Relaxed crystal structures

ZnTi2O4F2 (C2), relaxed in r2SCAN:
{"group": "C2", "cell": {"a": 9.717, "b": 3.721, "c": 6.225, "beta": 114.71}, "sites": [["Zn", "2a", 0, 0.07, 0], ["Ti", "4c", 0.8346, 0.0063, 0.3996], ["O", "4c", 0.9874, 0.0066, 0.2939], ["F", "4c", 0.6548, 1.003, 0.0968], ["O", "4c", 0.294, 0.0054, 0.4084]]}

ZnTiNb2O8 (P-4m2), relaxed in r2SCAN:
{"group": "P-4m2", "cell": {"a": 3.84, "c": 10.259}, "sites": [["Zn", "1a", 0, 0, 0], ["Ti", "1c", 0.5, 0.5, 0.5], ["Nb", "2g", 0, 0.5, 0.2512], ["O", "2g", 0, 0.5, 0.0675], ["O", "2e", 0, 0, 0.24], ["O", "2f", 0.5, 0.5, 0.3042], ["O", "2g", 0, 0.5, 0.4624]]}

ZnTa2O6 (C2), relaxed in PBEsol:
{"group": "C2", "cell": {"a": 9.92, "b": 3.844, "c": 6.288, "beta": 112.01}, "sites": [["Zn", "2a", 0, 0.15, 0], ["Ta", "4c", 0.8245, -0.0397, 0.3611], ["O", "4c", 0.9929, -0.0328, 0.289], ["O", "4c", 0.6713, -0.0545, 0.0923], ["O", "4c", 0.3072, -0.04, 0.4328]]}

LiBiZnO2(SO4) (Pnma), relaxed in PBEsol:
{"group": "Pnma", "cell": {"a": 12.042, "b": 5.292, "c": 7.801}, "sites": [["Bi", "4c", 0.0938, 0.25, 0.012], ["Zn", "4c", 0.1004, 0.75, 0.7029], ["Li", "4c", 0.0835, 0.75, 0.2923], ["S", "4c", 0.199, 0.25, 0.4826], ["O", "8d", 0.9915, 0.0033, 0.172], ["O", "8d", 0.1295, 0.4832, 0.5013], ["O", "4c", 0.2906, 0.25, 0.6074], ["O", "4c", 0.2431, 0.25, 0.3025]]}

BiCdZnO2(PO4) (Pnma), relaxed in PBEsol:
{"group": "Pnma", "cell": {"a": 11.959, "b": 5.349, "c": 8.191}, "sites": [["Bi", "4c", 0.0955, 0.25, 0.0256], ["Zn", "4c", 0.12, 0.75, 0.7196], ["Cd", "4c", 0.0763, 0.75, 0.3234], ["P", "4c", 0.1986, 0.25, 0.4932], ["O", "8d", 0.981, 0.0074, 0.1627], ["O", "8d", 0.1268, 0.4894, 0.5271], ["O", "4c", 0.3047, 0.25, 0.5974], ["O", "4c", 0.2271, 0.25, 0.3076]]}

BiCdZnO2(PO4) (Pnma), relaxed in r2SCAN:
{"group": "Pnma", "cell": {"a": 11.949, "b": 5.362, "c": 8.209}, "sites": [["Bi", "4c", 0.095, 0.25, 0.0242], ["Zn", "4c", 0.1197, 0.75, 0.7205], ["Cd", "4c", 0.0755, 0.75, 0.3254], ["P", "4c", 0.198, 0.25, 0.4969], ["O", "8d", 0.9815, 0.0077, 0.1611], ["O", "8d", 0.1259, 0.4872, 0.5295], ["O", "4c", 0.3022, 0.25, 0.6033], ["O", "4c", 0.2283, 0.25, 0.3137]]}

CaBiZnO2(PO4) (Pnma), relaxed in r2SCAN:
{"group": "Pnma", "cell": {"a": 11.8, "b": 5.388, "c": 8.405}, "sites": [["Bi", "4c", 0.0934, 0.25, 0.0252], ["Zn", "4c", 0.1253, 0.75, 0.7328], ["Ca", "4c", 0.066, 0.75, 0.3336], ["P", "4c", 0.1963, 0.25, 0.5155], ["O", "8d", 0.9782, 0.0087, 0.155], ["O", "8d", 0.1219, 0.4836, 0.5469], ["O", "4c", 0.3011, 0.25, 0.6204], ["O", "4c", 0.2247, 0.25, 0.3352]]}

CaBiZnVO6 (Pnma), relaxed in r2SCAN:
{"group": "Pnma", "cell": {"a": 12.142, "b": 5.537, "c": 8.485}, "sites": [["Bi", "4c", 0.0889, 0.25, 0.0261], ["Zn", "4c", 0.1187, 0.75, 0.7274], ["Ca", "4c", 0.0545, 0.75, 0.3381], ["V", "4c", 0.1985, 0.25, 0.5121], ["O", "8d", 0.978, 0.0104, 0.1537], ["O", "8d", 0.1157, 0.4989, 0.5477], ["O", "4c", 0.3084, 0.25, 0.6306], ["O", "4c", 0.2332, 0.25, 0.3165]]}

SrBiZnVO6 (Pnma), relaxed in r2SCAN:
{"group": "Pnma", "cell": {"a": 12.158, "b": 5.544, "c": 8.893}, "sites": [["Bi", "4c", 0.0857, 0.25, 0.0275], ["Zn", "4c", 0.1268, 0.75, 0.7406], ["Sr", "4c", 0.0593, 0.75, 0.3392], ["V", "4c", 0.1983, 0.25, 0.5196], ["O", "8d", 0.9711, 0.0127, 0.1454], ["O", "8d", 0.1191, 0.4988, 0.5649], ["O", "4c", 0.3144, 0.25, 0.6184], ["O", "4c", 0.2231, 0.25, 0.3281]]}

CaBiZnO2(AsO4) (Pnma), relaxed in r2SCAN:
{"group": "Pnma", "cell": {"a": 12.129, "b": 5.493, "c": 8.489}, "sites": [["Bi", "4c", 0.0889, 0.25, 0.0284], ["Zn", "4c", 0.1228, 0.75, 0.7319], ["Ca", "4c", 0.0581, 0.75, 0.3338], ["As", "4c", 0.1993, 0.25, 0.5131], ["O", "8d", 0.9764, 0.0101, 0.154], ["O", "8d", 0.1172, 0.4962, 0.5463], ["O", "4c", 0.312, 0.25, 0.6246], ["O", "4c", 0.2264, 0.25, 0.3169]]}

CaBiZnVO6 (P21/m), relaxed in r2SCAN:
{"group": "P2_1/m", "cell": {"a": 7.06, "b": 5.547, "c": 8.046, "beta": 112.07}, "sites": [["Ca", "2e", 0.2218, 0.25, 0.108], ["Bi", "2e", 0.4035, 0.25, 0.5806], ["Zn", "2e", 0.9021, 0.25, 0.6799], ["V", "2e", 0.823, 0.25, 0.2249], ["O", "2e", 0.5686, 0.25, 0.1589], ["O", "2e", 0.9408, 0.25, 0.4518], ["O", "4f", 0.0884, 0.5017, 0.8569], ["O", "4f", 0.328, 0.5081, 0.3579]]}

CaBiZnVO6 (P21), relaxed in r2SCAN:
{"group": "P2_1", "cell": {"a": 5.533, "b": 5.575, "c": 7.537, "beta": 90.5}, "sites": [["Zn", "2a", 0.7455, 0.5, 0.7556], ["V", "2a", 0.2923, 1.0075, 0.7608], ["Ca", "2a", 0.7622, 0.0554, 0.0012], ["Bi", "2a", 0.8004, 0.9599, 0.5016], ["O", "2a", 0.8392, 0.4699, 0.0186], ["O", "2a", 0.6714, 0.5168, 0.4796], ["O", "2a", 0.4437, 0.2779, 0.8067], ["O", "2a", 0.0412, 0.7202, 0.6968], ["O", "2a", 0.9707, 0.2097, 0.7003], ["O", "2a", 0.5276, 0.8033, 0.8009]]}

CaBiZnVO6 (Ama2), relaxed in r2SCAN:
{"group": "Ama2", "cell": {"a": 5.591, "b": 12.67, "c": 8.285}, "sites": [["Bi", "4b", 0.25, 0.0872, 0.02], ["Zn", "4b", 0.25, 0.902, 0.7461], ["Ca", "4b", 0.25, 0.9122, 0.3542], ["V", "4b", 0.25, 0.1986, 0.5728], ["O", "4a", 0, 0, 0.1819], ["O", "4a", 0, 0, 0.8603], ["O", "8c", 0.5019, 0.1199, 0.5637], ["O", "4b", 0.25, 0.2515, 0.7578], ["O", "4b", 0.25, 0.2926, 0.4238]]}
